Relaxed structures: Pmc21 AlGaN2(110) [wurtzite (10-10)] on P-3m1 CaMg2N2(0001)

2 cells of AlGaN2(110) on 6 of CaMg2N2(0001), with [1-10] along [1-100]; the film is strained by +3.9% and −2.8% in the plane and +0.1% along its normal. The learned potential PET-MAD placed the film on the substrate, for up to three pairs of terminations. DFT then relaxed up to 6 Å on each side of the interface, with the rest of the substrate held and the rest of the film rigid, and the same atoms of each slab alone.

The interface (28 Al, 18 Ca, 28 Ga, 36 Mg and 92 N atoms), relaxed in r2SCAN+rVV10:
202
Lattice="0 6.1023 0 -10.5694 0 0 0 0 50.4" pbc="T T F"
Mg -8.808 1.019 7.256
Mg -5.285 1.019 7.256
Mg -1.761 1.019 7.256
Mg -7.046 4.07 7.256
Mg -3.523 4.07 7.256
Mg 0 4.07 7.256
N -7.046 2.035 7.847
N -3.522 2.035 7.847
N 0.001 2.035 7.847
N -8.807 5.086 7.847
N -5.284 5.086 7.847
N -1.761 5.086 7.847
Ca -10.563 0.004 9.449
Ca -7.04 0.004 9.449
Ca -3.517 0.004 9.449
Ca -8.801 3.055 9.449
Ca -5.278 3.055 9.449
Ca -1.755 3.055 9.449
N -8.807 1.017 11.075
N -5.284 1.017 11.075
N -1.761 1.017 11.075
N -7.045 4.068 11.075
N -3.522 4.068 11.075
N 0.001 4.068 11.075
Mg -7.046 2.034 11.62
Mg -3.523 2.034 11.62
Mg 0.001 2.034 11.62
Mg -8.807 5.085 11.62
Mg -5.284 5.085 11.62
Mg -1.761 5.085 11.62
Mg -8.808 1.017 13.309
Mg -5.285 1.017 13.309
Mg -1.762 1.017 13.309
Mg -7.046 4.068 13.309
Mg -3.523 4.068 13.309
Mg 0 4.068 13.309
N -7.046 2.034 13.867
N -3.523 2.034 13.867
N 0 2.034 13.867
N -8.808 5.085 13.867
N -5.285 5.085 13.867
N -1.762 5.085 13.867
Ca -7.046 0 15.484
Ca -3.523 0 15.484
Ca 0 0 15.484
Ca -8.808 3.051 15.484
Ca -5.285 3.051 15.484
Ca -1.762 3.051 15.484
N -8.808 1.017 17.1
N -5.285 1.017 17.1
N -1.762 1.017 17.1
N -7.046 4.068 17.1
N -3.523 4.068 17.1
N 0 4.068 17.1
Mg -7.046 2.034 17.659
Mg -3.523 2.034 17.659
Mg 0 2.034 17.659
Mg -8.808 5.085 17.659
Mg -5.285 5.085 17.659
Mg -1.762 5.085 17.659
Mg -8.841 1.014 19.346
Mg -1.736 1.01 19.347
Mg -5.282 1.022 19.367
Mg -10.566 4.073 19.365
Mg -7.018 4.06 19.351
Mg -3.56 4.066 19.351
N -7.052 2.022 19.915
N -3.52 2.026 19.908
N -0.003 2.052 19.915
N -8.804 5.077 19.911
N -5.29 5.105 19.92
N -1.766 5.074 19.91
Ca -8.667 3.007 21.486
Ca -1.901 3.019 21.451
Ca -7.19 6.068 21.457
Ca -3.379 6.061 21.487
Ca -0.01 0.025 21.632
Ca -5.291 3.05 21.653
N -8.851 1.055 22.949
N -1.734 1.061 22.924
N -7.025 4.106 22.95
N -3.559 4.105 22.946
Mg -5.318 5.143 23.628
Mg -0.043 2.091 23.655
N -5.295 1.152 23.923
Mg -3.243 2.102 23.927
Mg -8.546 5.153 23.94
Mg -7.299 2.054 24.017
N -0.021 4.189 24.032
Mg -2.015 5.111 24.029
Ga -4.922 1.428 25.842
Al -10.211 4.471 25.872
N -8.099 1.565 26.016
N -2.97 1.557 25.97
N -8.337 4.686 26.006
N -2.898 4.673 26.017
Ga -9.943 1.486 26.317
Al -4.67 4.547 26.367
N -0.335 6.046 26.812
Al -2.266 0.096 26.856
N -5.543 3.034 26.898
Ga -2.246 3.058 26.858
Ga -7.542 3.184 26.87
N -5.611 6.03 26.888
Al -7.532 6.097 26.857
N -0.257 3.042 26.958
Ga -4.875 0.018 28.724
N -2.886 0.005 28.678
Al -4.897 3.022 28.719
Al -10.171 3.078 28.738
N -8.255 3.114 28.726
N -2.98 3.107 28.716
Ga -10.165 6.075 28.691
N -8.175 6.093 28.676
Ga -7.55 1.554 29.615
Ga -2.244 1.561 29.622
N -0.242 1.553 29.643
N -5.607 4.543 29.597
Al -7.538 4.593 29.612
Al -2.27 4.594 29.602
N -0.342 4.559 29.608
N -5.55 1.552 29.66
Al -10.177 1.539 31.43
Al -4.892 1.539 31.43
N -8.247 1.569 31.439
N -2.963 1.569 31.439
Ga -10.18 4.583 31.416
N -8.181 4.555 31.392
Ga -4.895 4.583 31.416
N -2.897 4.555 31.392
N -5.604 3.027 32.326
N -0.32 3.027 32.326
Al -7.534 3.058 32.336
Al -2.249 3.058 32.336
Ga -7.536 0.015 32.35
N -5.54 0.042 32.373
Ga -2.252 0.015 32.35
N -0.255 0.042 32.373
N -8.181 3.027 34.116
N -2.897 3.027 34.116
Ga -10.18 3.054 34.139
Ga -4.895 3.054 34.139
Al -10.177 0.011 34.153
N -8.247 0.041 34.163
Al -4.892 0.011 34.153
N -2.963 0.041 34.163
N -5.604 1.499 35.049
N -0.32 1.499 35.049
Al -7.534 1.53 35.059
Al -2.249 1.53 35.059
Ga -7.536 4.589 35.073
N -5.54 4.616 35.096
Ga -2.252 4.589 35.073
N -0.255 4.616 35.096
N -8.181 1.499 36.839
N -2.897 1.499 36.839
Ga -10.18 1.526 36.863
Ga -4.895 1.526 36.863
Al -10.177 4.585 36.876
N -8.247 4.615 36.886
Al -4.892 4.585 36.876
N -2.963 4.615 36.886
Al -7.534 0.002 37.782
Al -2.249 0.002 37.782
Ga -7.536 3.061 37.796
N -5.54 3.088 37.82
Ga -2.252 3.061 37.796
N -0.255 3.088 37.82
N -5.604 6.073 37.772
N -0.32 6.073 37.772
Al -10.193 3.062 39.607
N -8.261 3.083 39.612
Al -4.908 3.062 39.607
N -2.976 3.083 39.612
Ga -10.19 6.098 39.597
N -8.185 6.079 39.568
Ga -4.906 6.098 39.597
N -2.9 6.079 39.568
Ga -7.506 1.537 40.469
Ga -2.221 1.537 40.469
N -5.529 1.558 40.535
N -0.244 1.558 40.535
N -5.617 4.549 40.487
N -0.332 4.549 40.487
Al -7.523 4.576 40.46
Al -2.239 4.576 40.46
N -8.215 4.555 42.295
N -2.93 4.555 42.295
Al -10.202 1.541 42.399
Al -4.918 1.541 42.399
N -8.277 1.553 42.373
N -2.993 1.553 42.373
Ga -10.208 4.562 42.396
Ga -4.923 4.562 42.396
Al -7.391 3.05 42.948
Al -2.106 3.05 42.948
Ga -7.357 0.008 42.958
Ga -2.073 0.008 42.958
N -5.564 0.031 43.19
N -0.28 0.031 43.19
N -5.642 3.019 43.167
N -0.357 3.019 43.167

The strained slab of Pmc21 AlGaN2(110) [wurtzite (10-10)] alone (28 Al, 28 Ga and 56 N atoms), relaxed in r2SCAN+rVV10:
112
Lattice="0 6.1023 0 -10.5694 0 0 0 0 30.24" pbc="T T F"
N -8.235 1.507 6.533
N -2.95 1.507 6.533
N -8.314 4.622 6.546
N -3.03 4.622 6.546
Ga -10.029 1.53 6.755
Ga -4.744 1.53 6.755
Al -10.061 4.59 6.77
Al -4.776 4.59 6.77
Ga -7.593 3.079 7.321
Ga -2.308 3.079 7.321
Al -7.591 6.099 7.318
Al -2.306 6.099 7.318
N -5.597 3.085 7.43
N -0.312 3.085 7.43
N -5.663 6.087 7.351
N -0.378 6.087 7.351
Ga -10.174 0.003 9.248
Ga -4.889 0.003 9.248
N -8.287 3.091 9.236
N -3.002 3.091 9.236
N -8.196 6.08 9.189
N -2.911 6.08 9.189
Al -10.195 3.061 9.259
Al -4.91 3.061 9.259
Ga -7.572 1.542 10.124
Ga -2.287 1.542 10.124
Al -7.578 4.577 10.114
N -5.645 4.557 10.112
Al -2.293 4.577 10.114
N -0.36 4.557 10.112
N -5.566 1.558 10.16
N -0.281 1.558 10.16
Al -10.203 1.534 11.943
Al -4.918 1.534 11.943
Ga -10.206 4.578 11.93
N -8.207 4.55 11.906
Ga -4.921 4.578 11.93
N -2.923 4.55 11.906
N -8.273 1.565 11.953
N -2.989 1.565 11.953
N -5.63 3.022 12.839
N -0.346 3.022 12.839
Al -7.56 3.053 12.849
Al -2.276 3.053 12.849
Ga -7.562 0.01 12.863
N -5.566 0.037 12.887
Ga -2.278 0.01 12.863
N -0.281 0.037 12.887
N -8.207 3.022 14.629
N -2.923 3.022 14.629
Al -10.203 0.006 14.666
N -8.273 0.036 14.676
Al -4.918 0.006 14.666
N -2.989 0.036 14.676
Ga -10.206 3.05 14.653
Ga -4.921 3.05 14.653
Al -7.56 1.525 15.572
N -5.63 1.494 15.563
Al -2.276 1.525 15.572
N -0.346 1.494 15.563
Ga -7.562 4.584 15.586
N -5.566 4.611 15.61
Ga -2.278 4.584 15.586
N -0.281 4.611 15.61
Ga -10.206 1.522 17.376
N -8.207 1.494 17.352
Ga -4.921 1.522 17.376
N -2.923 1.494 17.352
Al -10.203 4.58 17.39
N -8.273 4.611 17.399
Al -4.918 4.58 17.39
N -2.989 4.611 17.399
Ga -7.562 3.056 18.31
N -5.566 3.083 18.333
Ga -2.278 3.056 18.31
N -0.281 3.083 18.333
Al -7.56 6.099 18.295
N -5.63 6.069 18.286
Al -2.276 6.099 18.295
N -0.346 6.069 18.286
Al -10.219 3.057 20.121
N -8.287 3.079 20.125
Al -4.934 3.057 20.121
N -3.002 3.079 20.125
Ga -10.216 6.093 20.11
N -8.211 6.075 20.081
Ga -4.932 6.093 20.11
N -2.926 6.075 20.081
Ga -7.532 1.532 20.983
Ga -2.247 1.532 20.983
N -5.555 1.554 21.049
N -0.27 1.554 21.049
N -5.643 4.544 21
N -0.358 4.544 21
Al -7.549 4.571 20.974
Al -2.265 4.571 20.974
N -8.241 4.55 22.809
N -2.956 4.55 22.809
Al -10.228 1.536 22.913
N -8.303 1.548 22.887
Al -4.944 1.536 22.913
N -3.019 1.548 22.887
Ga -10.234 4.558 22.909
Ga -4.949 4.558 22.909
Ga -7.383 0.003 23.471
Ga -2.099 0.003 23.471
Al -7.417 3.046 23.461
Al -2.132 3.046 23.461
N -5.59 0.026 23.703
N -0.306 0.026 23.703
N -5.668 3.014 23.68
N -0.383 3.014 23.68
